Relaxed structures from a DFT study of Pd on Al's site at the top of the slip by [001] on (110) in RuAl (Pm-3m)

They can include metastable forms and reference structures, such as a clean host or a free molecule. Learned potentials proposed many of the starting structures, and made any amorphous part.

A guest at one site (Al59PdRu60, net moment 3.1 μB), relaxed in r2SCAN with the slip held:
120
Lattice="0 8.4377 0 -8.9495 0 0 -1.4916 0 21.4073" pbc="T T T"
Al -7.458 0 1.017
Al -4.476 0 1.015
Al -1.491 0 1.016
Ru -8.949 2.109 1.039
Ru -5.967 2.109 1.038
Ru -2.983 2.11 1.039
Al -7.458 4.219 1.013
Al -4.477 4.219 1.015
Al -1.49 4.219 1.016
Ru -8.949 6.328 1.039
Ru -5.967 6.328 1.038
Ru -2.983 6.328 1.039
Ru -8.949 0 3.118
Ru -5.967 0 3.117
Ru -2.983 0 3.115
Ru -8.947 4.219 3.121
Ru -5.968 4.219 3.119
Ru -2.982 4.219 3.116
Al -7.457 2.111 3.158
Al -4.481 2.11 3.157
Al -1.488 2.11 3.157
Al -7.457 6.326 3.158
Al -4.481 6.328 3.157
Al -1.488 6.328 3.157
Al -7.456 0 5.213
Al -4.469 0 5.218
Al -1.498 0 5.216
Al -7.454 4.219 5.22
Al -4.489 4.219 5.208
Al -1.48 4.219 5.209
Ru -8.944 2.098 5.276
Ru -5.972 2.097 5.278
Ru -2.985 2.112 5.257
Ru -8.944 6.34 5.276
Ru -5.972 6.341 5.278
Ru -2.985 6.326 5.257
Ru -2.983 0 7.333
Ru -8.951 4.219 7.328
Ru -5.961 4.219 7.332
Ru -2.983 4.219 7.295
Ru -8.915 0 7.351
Ru -6.007 0 7.361
Al -7.457 2.124 7.427
Al -4.468 2.105 7.364
Al -1.499 2.105 7.361
Al -7.457 6.314 7.427
Al -4.468 6.333 7.364
Al -1.499 6.333 7.361
Al -4.495 0 9.305
Al -1.468 0 9.303
Al -7.458 4.219 9.318
Al -4.424 4.219 9.279
Al -1.542 4.219 9.272
Pd -7.465 0 9.518
Ru -2.98 2.095 9.613
Ru -9.036 2.166 9.577
Ru -5.881 2.161 9.578
Ru -9.036 6.272 9.577
Ru -5.881 6.276 9.578
Ru -2.98 6.343 9.613
Ru -4.48 0 11.738
Ru -1.491 0 11.737
Ru -4.473 4.219 11.721
Ru -1.491 4.219 11.713
Ru -7.463 4.219 11.767
Ru -7.452 0 12.001
Al -8.954 2.108 12.038
Al -5.962 2.114 12.039
Al -8.954 6.33 12.038
Al -5.962 6.324 12.039
Al -2.983 2.109 12.054
Al -2.983 6.328 12.054
Al -8.99 0 14.015
Al -5.923 0 14.021
Al -2.985 0 13.973
Ru -7.459 2.105 14.029
Ru -4.472 2.119 14.022
Ru -1.494 2.118 14.022
Al -8.949 4.219 13.956
Al -5.968 4.219 13.955
Al -2.982 4.219 13.962
Ru -7.459 6.333 14.029
Ru -4.472 6.319 14.022
Ru -1.494 6.32 14.022
Ru -7.459 0 16.109
Ru -4.463 0 16.108
Ru -1.5 0 16.106
Al -8.953 2.108 16.134
Al -5.964 2.107 16.134
Al -2.984 2.115 16.135
Ru -7.456 4.219 16.088
Ru -4.48 4.219 16.085
Ru -1.487 4.219 16.086
Al -8.953 6.329 16.134
Al -5.964 6.331 16.134
Al -2.984 6.323 16.135
Al -8.951 0 18.208
Al -5.964 0 18.208
Al -2.983 0 18.215
Ru -7.458 2.111 18.236
Ru -4.475 2.111 18.24
Ru -1.491 2.111 18.24
Al -8.951 4.219 18.199
Al -5.964 4.219 18.2
Al -2.983 4.219 18.196
Ru -7.458 6.327 18.236
Ru -4.475 6.326 18.24
Ru -1.491 6.327 18.24
Ru -7.459 0 20.32
Ru -4.476 0 20.323
Ru -1.491 0 20.323
Al -8.949 2.11 20.342
Al -5.966 2.11 20.343
Al -2.983 2.109 20.343
Ru -7.459 4.219 20.315
Ru -4.474 4.219 20.318
Ru -1.493 4.219 20.317
Al -8.949 6.328 20.342
Al -5.966 6.328 20.343
Al -2.983 6.329 20.343

A guest at one site (Al59PdRu60, net moment 4 μB), relaxed in r2SCAN with the slip held:
120
Lattice="0 8.4377 0 -8.9495 0 0 -1.4916 0 21.4073" pbc="T T T"
Al -4.476 0.001 1.014
Al -1.49 0.001 1.015
Ru -8.947 2.109 1.035
Ru -5.968 2.109 1.035
Ru -2.983 2.109 1.028
Al -7.459 4.221 1.021
Al -4.476 4.217 1.014
Al -1.49 4.218 1.015
Ru -8.95 6.328 1.043
Ru -5.965 6.328 1.044
Ru -2.983 6.328 1.039
Al -7.459 8.435 1.021
Ru -8.953 0.005 3.124
Ru -5.962 0.006 3.123
Al -4.465 2.109 3.14
Al -1.5 2.109 3.142
Ru -8.953 4.214 3.124
Ru -5.962 4.213 3.123
Ru -2.983 4.223 3.114
Ru -2.983 8.433 3.114
Al -7.46 2.109 3.155
Al -7.458 6.328 3.164
Al -4.481 6.328 3.158
Al -1.485 6.328 3.157
Al -4.468 0.002 5.218
Al -1.498 0.002 5.218
Al -7.458 4.227 5.219
Al -4.468 4.217 5.218
Al -1.498 4.216 5.218
Al -7.458 8.43 5.219
Ru -8.944 2.109 5.284
Ru -5.972 2.109 5.278
Ru -2.983 2.109 5.252
Ru -8.96 6.328 5.281
Ru -5.957 6.328 5.281
Ru -2.983 6.328 5.259
Ru -8.965 4.233 7.325
Ru -5.95 4.237 7.325
Ru -2.983 4.227 7.335
Ru -8.965 8.424 7.325
Ru -5.95 8.42 7.325
Ru -2.983 8.43 7.335
Al -4.472 2.109 7.375
Al -1.5 2.109 7.375
Al -7.46 6.328 7.388
Al -4.448 6.328 7.398
Al -1.517 6.328 7.396
Pd -7.453 2.109 7.476
Al -7.458 0.048 9.3
Al -7.458 4.17 9.3
Al -4.466 4.24 9.308
Al -1.498 4.239 9.307
Al -4.466 8.417 9.308
Al -1.498 8.417 9.307
Ru -9.054 2.109 9.638
Ru -5.863 2.109 9.648
Ru -2.983 2.109 9.61
Ru -8.927 6.328 9.612
Ru -5.994 6.328 9.612
Ru -2.98 6.328 9.62
Ru -4.476 0.008 11.75
Ru -1.491 0.008 11.748
Ru -4.476 4.211 11.75
Ru -1.491 4.21 11.748
Ru -7.455 4.241 11.751
Ru -7.455 8.416 11.751
Al -8.936 2.109 12.062
Al -5.981 2.109 12.068
Al -2.984 2.109 12.058
Al -8.961 6.328 12.06
Al -5.957 6.328 12.06
Al -2.983 6.328 12.061
Al -2.983 0.003 13.973
Ru -7.459 2.109 14.032
Ru -4.476 2.109 14.028
Ru -1.49 2.109 14.026
Al -8.949 4.223 13.969
Al -5.966 4.222 13.971
Al -2.983 4.215 13.973
Ru -7.459 6.328 14.026
Ru -4.473 6.328 14.029
Ru -1.496 6.328 14.031
Al -8.949 8.434 13.969
Al -5.966 8.435 13.971
Ru -7.457 0.001 16.091
Ru -4.476 -0.001 16.092
Ru -1.49 -0.001 16.091
Al -8.952 2.109 16.139
Al -5.964 2.109 16.138
Al -2.984 2.109 16.135
Ru -7.457 4.218 16.091
Ru -4.476 4.22 16.092
Ru -1.49 4.219 16.091
Al -8.949 6.328 16.136
Al -5.968 6.328 16.136
Al -2.984 6.328 16.142
Al -8.949 0.001 18.2
Al -5.967 0.001 18.201
Al -2.982 0 18.199
Ru -7.458 2.109 18.239
Ru -4.474 2.109 18.24
Ru -1.492 2.109 18.238
Al -8.949 4.218 18.2
Al -5.967 4.218 18.201
Al -2.982 4.219 18.199
Ru -7.459 6.328 18.24
Ru -4.477 6.328 18.243
Ru -1.491 6.328 18.242
Ru -7.46 0 20.318
Ru -4.475 0 20.317
Ru -1.491 -0.001 20.317
Al -8.95 2.109 20.341
Al -5.968 2.109 20.339
Al -2.98 2.109 20.339
Ru -7.46 4.219 20.318
Ru -4.475 4.219 20.317
Ru -1.491 4.219 20.317
Al -8.949 6.328 20.346
Al -5.969 6.328 20.346
Al -2.981 6.328 20.345

A guest at one site (Al59PdRu60, net moment 4.8 μB), relaxed in r2SCAN with the slip held:
120
Lattice="0 8.4377 0 -8.9495 0 0 -1.4916 0 21.4073" pbc="T T T"
Al -7.459 0 1.009
Al -4.453 0 0.983
Al -1.512 0 0.988
Ru -8.953 2.101 1.043
Ru -5.962 2.101 1.044
Ru -2.983 2.117 1.034
Al -7.46 4.219 1.021
Al -4.485 4.219 1.016
Al -1.48 4.219 1.013
Ru -8.953 6.336 1.043
Ru -5.962 6.336 1.044
Ru -2.983 6.321 1.034
Ru -8.965 0 3.104
Ru -5.946 0 3.098
Ru -2.988 0 3.112
Ru -8.958 4.219 3.133
Ru -5.961 4.219 3.131
Ru -2.98 4.219 3.107
Al -7.458 2.112 3.161
Al -4.468 2.115 3.156
Al -1.497 2.11 3.155
Al -7.458 6.326 3.161
Al -4.468 6.323 3.156
Al -1.497 6.327 3.155
Pd -7.454 0 5.214
Al -4.481 0 5.233
Al -1.488 0 5.23
Al -7.459 4.219 5.221
Al -4.44 4.219 5.22
Al -1.526 4.219 5.224
Ru -8.963 2.122 5.273
Ru -5.953 2.122 5.274
Ru -2.984 2.107 5.27
Ru -8.963 6.316 5.273
Ru -5.953 6.315 5.274
Ru -2.984 6.331 5.27
Ru -8.956 4.219 7.323
Ru -5.957 4.219 7.321
Ru -8.959 0 7.358
Ru -5.957 0 7.362
Ru -2.98 0 7.351
Al -7.46 2.108 7.393
Al -4.469 2.108 7.396
Al -1.498 2.11 7.395
Ru -2.984 4.219 7.351
Al -7.46 6.329 7.393
Al -4.469 6.33 7.396
Al -1.498 6.328 7.395
Al -7.46 0 9.319
Al -4.453 0 9.331
Al -1.51 0 9.33
Al -7.455 4.219 9.291
Al -4.486 4.219 9.308
Al -1.481 4.219 9.307
Ru -8.951 2.108 9.615
Ru -5.968 2.107 9.614
Ru -2.982 2.119 9.621
Ru -8.951 6.33 9.615
Ru -5.968 6.331 9.614
Ru -2.982 6.318 9.621
Ru -7.458 4.219 11.733
Ru -1.5 4.219 11.75
Ru -7.455 0 11.757
Ru -4.476 0 11.765
Ru -1.485 0 11.763
Ru -4.472 4.219 11.751
Al -8.95 2.112 12.058
Al -5.967 2.111 12.057
Al -2.984 2.108 12.062
Al -8.95 6.326 12.058
Al -5.967 6.327 12.057
Al -2.984 6.33 12.062
Al -8.947 0 13.978
Al -5.965 0 13.979
Al -2.983 0 13.98
Ru -7.458 2.111 14.025
Ru -4.476 2.11 14.026
Ru -1.491 2.11 14.027
Al -8.949 4.219 13.969
Al -5.966 4.219 13.971
Al -2.983 4.219 13.977
Ru -7.458 6.327 14.025
Ru -4.476 6.327 14.026
Ru -1.491 6.327 14.027
Ru -7.458 0 16.091
Ru -4.474 0 16.093
Ru -1.49 0 16.091
Al -8.949 2.11 16.136
Al -5.967 2.109 16.136
Al -2.983 2.11 16.135
Ru -7.459 4.219 16.09
Ru -4.477 4.219 16.093
Ru -1.491 4.219 16.092
Al -8.949 6.328 16.136
Al -5.967 6.328 16.136
Al -2.983 6.328 16.135
Al -8.949 0 18.198
Al -5.971 0 18.193
Al -2.979 0 18.192
Ru -7.459 2.11 18.239
Ru -4.475 2.11 18.24
Ru -1.491 2.11 18.238
Al -8.949 4.219 18.198
Al -5.968 4.219 18.2
Al -2.982 4.219 18.201
Ru -7.459 6.328 18.239
Ru -4.475 6.328 18.24
Ru -1.491 6.328 18.238
Ru -7.46 0 20.31
Ru -4.474 0 20.298
Ru -1.49 0 20.31
Al -8.95 2.111 20.348
Al -5.968 2.11 20.342
Al -2.98 2.111 20.342
Ru -7.459 4.219 20.32
Ru -4.477 4.219 20.318
Ru -1.49 4.219 20.318
Al -8.95 6.327 20.348
Al -5.968 6.328 20.342
Al -2.98 6.326 20.342

A guest at one site (Al59PdRu60, net moment 4.8 μB), relaxed in r2SCAN with the slip held:
120
Lattice="0 8.4377 0 -8.9495 0 0 -1.4916 0 21.4073" pbc="T T T"
Al -7.458 0.002 1.02
Ru -8.969 2.109 1.018
Ru -5.946 2.109 1.018
Ru -2.985 2.109 1.026
Al -7.458 4.217 1.02
Al -4.469 4.223 1.013
Al -1.498 4.221 1.013
Ru -2.982 6.328 1.028
Al -4.469 8.434 1.013
Al -1.498 8.436 1.013
Ru -8.955 6.328 1.058
Ru -5.961 6.328 1.056
Ru -2.984 0.003 3.122
Ru -8.965 4.232 3.122
Ru -5.949 4.232 3.122
Ru -2.984 4.216 3.122
Ru -8.965 8.424 3.122
Ru -5.949 8.425 3.122
Pd -7.459 2.109 3.153
Al -4.48 2.109 3.16
Al -1.487 2.109 3.157
Al -7.457 6.328 3.163
Al -4.44 6.328 3.162
Al -1.527 6.328 3.163
Al -4.468 0 5.233
Al -7.457 4.224 5.225
Al -4.468 4.219 5.233
Al -1.499 4.223 5.232
Al -7.457 8.433 5.225
Al -1.499 8.434 5.232
Ru -8.964 2.109 5.287
Ru -5.956 2.109 5.286
Ru -2.98 2.109 5.282
Ru -8.957 6.328 5.26
Ru -5.957 6.328 5.261
Ru -2.985 6.328 5.284
Ru -8.952 0.009 7.335
Ru -5.962 0.009 7.337
Ru -8.952 4.21 7.335
Ru -5.962 4.21 7.337
Ru -2.982 4.225 7.348
Ru -2.982 8.431 7.348
Al -7.459 2.109 7.397
Al -4.457 2.109 7.417
Al -1.511 2.109 7.42
Al -7.458 6.328 7.378
Al -4.485 6.328 7.394
Al -1.483 6.328 7.391
Al -7.458 0 9.302
Al -7.458 4.219 9.302
Al -4.478 4.221 9.312
Al -1.487 4.221 9.311
Al -4.478 8.435 9.312
Al -1.487 8.435 9.311
Ru -8.948 2.109 9.619
Ru -5.972 2.109 9.62
Ru -2.984 2.109 9.625
Ru -8.94 6.328 9.609
Ru -5.974 6.328 9.611
Ru -2.982 6.328 9.618
Ru -7.457 4.22 11.746
Ru -7.457 8.437 11.746
Ru -4.475 0 11.753
Ru -1.491 0.001 11.753
Ru -4.475 4.219 11.753
Ru -1.491 4.218 11.753
Al -8.949 2.109 12.056
Al -5.966 2.109 12.057
Al -2.984 2.109 12.062
Al -8.951 6.328 12.055
Al -5.967 6.328 12.056
Al -2.983 6.328 12.059
Al -8.948 0 13.973
Al -5.967 0 13.973
Al -2.982 0 13.974
Ru -7.459 2.109 14.022
Ru -4.476 2.109 14.024
Ru -1.49 2.109 14.023
Al -8.948 4.219 13.973
Al -5.967 4.219 13.973
Al -2.982 4.219 13.974
Ru -7.459 6.328 14.024
Ru -4.476 6.328 14.025
Ru -1.492 6.328 14.025
Ru -1.491 0 16.092
Al -8.95 2.109 16.13
Al -5.97 2.109 16.126
Al -2.98 2.109 16.125
Ru -7.458 4.22 16.092
Ru -4.475 4.22 16.091
Ru -1.491 4.219 16.092
Al -8.95 6.328 16.134
Al -5.968 6.328 16.136
Al -2.982 6.328 16.137
Ru -7.458 8.437 16.092
Ru -4.475 8.436 16.091
Al -8.95 0 18.204
Al -5.967 0 18.199
Ru -7.459 2.109 18.227
Ru -4.474 2.109 18.219
Ru -1.491 2.109 18.228
Al -8.95 4.219 18.204
Al -5.967 4.219 18.199
Al -2.982 4.22 18.2
Ru -7.46 6.328 18.242
Ru -4.476 6.328 18.241
Ru -1.49 6.328 18.241
Al -2.982 8.437 18.2
Ru -7.456 0.006 20.321
Ru -1.494 0.006 20.321
Al -8.949 2.109 20.332
Al -5.948 2.109 20.31
Al -3.001 2.109 20.311
Ru -7.456 4.212 20.321
Ru -4.475 4.227 20.313
Ru -1.494 4.213 20.321
Al -5.977 6.328 20.345
Al -2.972 6.328 20.345
Ru -4.475 8.429 20.313
Al -8.95 6.328 20.352

A guest at one site (Al59PdRu60, net moment 4.8 μB), relaxed in r2SCAN with the slip held:
120
Lattice="0 8.4377 0 -8.9495 0 0 -1.4916 0 21.4073" pbc="T T T"
Pd -7.457 0 1.023
Al -4.482 0 1.017
Al -1.486 0 1.015
Ru -8.966 2.123 1.044
Ru -5.95 2.123 1.042
Ru -2.983 2.106 1.04
Al -7.458 4.219 1.015
Al -4.439 4.219 1.016
Al -1.529 4.219 1.017
Ru -8.966 6.315 1.044
Ru -5.95 6.314 1.042
Ru -2.983 6.332 1.04
Ru -8.972 0 3.143
Ru -5.945 0 3.145
Ru -2.981 0 3.133
Ru -8.952 4.219 3.108
Ru -5.962 4.219 3.108
Ru -2.984 4.219 3.135
Al -7.458 2.107 3.159
Al -4.469 2.112 3.165
Al -1.499 2.114 3.165
Al -7.458 6.331 3.159
Al -4.469 6.325 3.165
Al -1.499 6.324 3.165
Al -7.459 0 5.235
Al -7.457 4.219 5.223
Al -4.486 4.219 5.227
Al -1.481 4.219 5.226
Al -4.452 0 5.261
Al -1.512 0 5.26
Ru -8.954 2.103 5.267
Ru -5.963 2.102 5.267
Ru -2.983 2.118 5.275
Ru -8.954 6.334 5.267
Ru -5.963 6.336 5.267
Ru -2.983 6.319 5.275
Ru -8.946 0 7.348
Ru -5.969 0 7.348
Ru -8.951 4.219 7.335
Ru -5.964 4.219 7.336
Ru -2.982 4.219 7.339
Ru -2.983 0 7.359
Al -7.458 2.112 7.383
Al -4.476 2.108 7.391
Al -1.492 2.108 7.391
Al -7.458 6.326 7.383
Al -4.476 6.329 7.391
Al -1.492 6.33 7.391
Al -7.458 0 9.312
Al -4.48 0 9.315
Al -1.486 0 9.314
Al -7.458 4.219 9.302
Al -4.476 4.219 9.305
Al -1.49 4.219 9.305
Ru -8.948 2.112 9.615
Ru -5.969 2.111 9.616
Ru -2.983 2.11 9.616
Ru -8.948 6.326 9.615
Ru -5.969 6.327 9.616
Ru -2.983 6.327 9.616
Ru -7.459 4.219 11.745
Ru -4.476 4.219 11.747
Ru -1.492 4.219 11.747
Ru -7.455 0 11.751
Ru -4.477 0 11.752
Ru -1.488 0 11.751
Al -8.949 2.11 12.056
Al -5.967 2.111 12.057
Al -2.984 2.11 12.057
Al -8.949 6.328 12.056
Al -5.967 6.327 12.057
Al -2.984 6.328 12.057
Al -8.949 0 13.969
Al -5.968 0 13.966
Al -2.979 0 13.964
Ru -7.46 2.11 14.024
Ru -4.476 2.11 14.024
Ru -1.491 2.11 14.023
Al -8.949 4.219 13.97
Al -5.967 4.219 13.971
Al -2.982 4.219 13.972
Ru -7.46 6.328 14.024
Ru -4.476 6.328 14.024
Ru -1.491 6.328 14.023
Ru -7.459 0 16.082
Ru -4.473 0 16.074
Ru -1.49 0 16.082
Al -8.951 2.112 16.139
Al -5.968 2.11 16.133
Al -2.981 2.111 16.133
Ru -7.457 4.219 16.091
Ru -4.475 4.219 16.091
Ru -1.492 4.219 16.09
Al -8.951 6.326 16.139
Al -5.968 6.328 16.133
Al -2.981 6.327 16.133
Al -8.95 0 18.19
Al -5.949 0 18.169
Al -3 0 18.172
Ru -7.455 2.103 18.243
Ru -4.475 2.116 18.233
Ru -1.494 2.103 18.243
Al -8.951 4.219 18.203
Al -5.976 4.219 18.199
Al -2.972 4.219 18.198
Ru -7.455 6.335 18.243
Ru -4.475 6.322 18.233
Ru -1.494 6.335 18.243
Ru -7.44 0 20.296
Ru -4.477 0 20.307
Ru -1.506 0 20.3
Al -8.949 2.111 20.348
Al -5.96 2.113 20.339
Al -2.989 2.111 20.34
Ru -7.452 4.219 20.329
Ru -4.475 4.219 20.305
Ru -1.501 4.219 20.331
Al -8.949 6.327 20.348
Al -5.96 6.324 20.339
Al -2.989 6.327 20.34
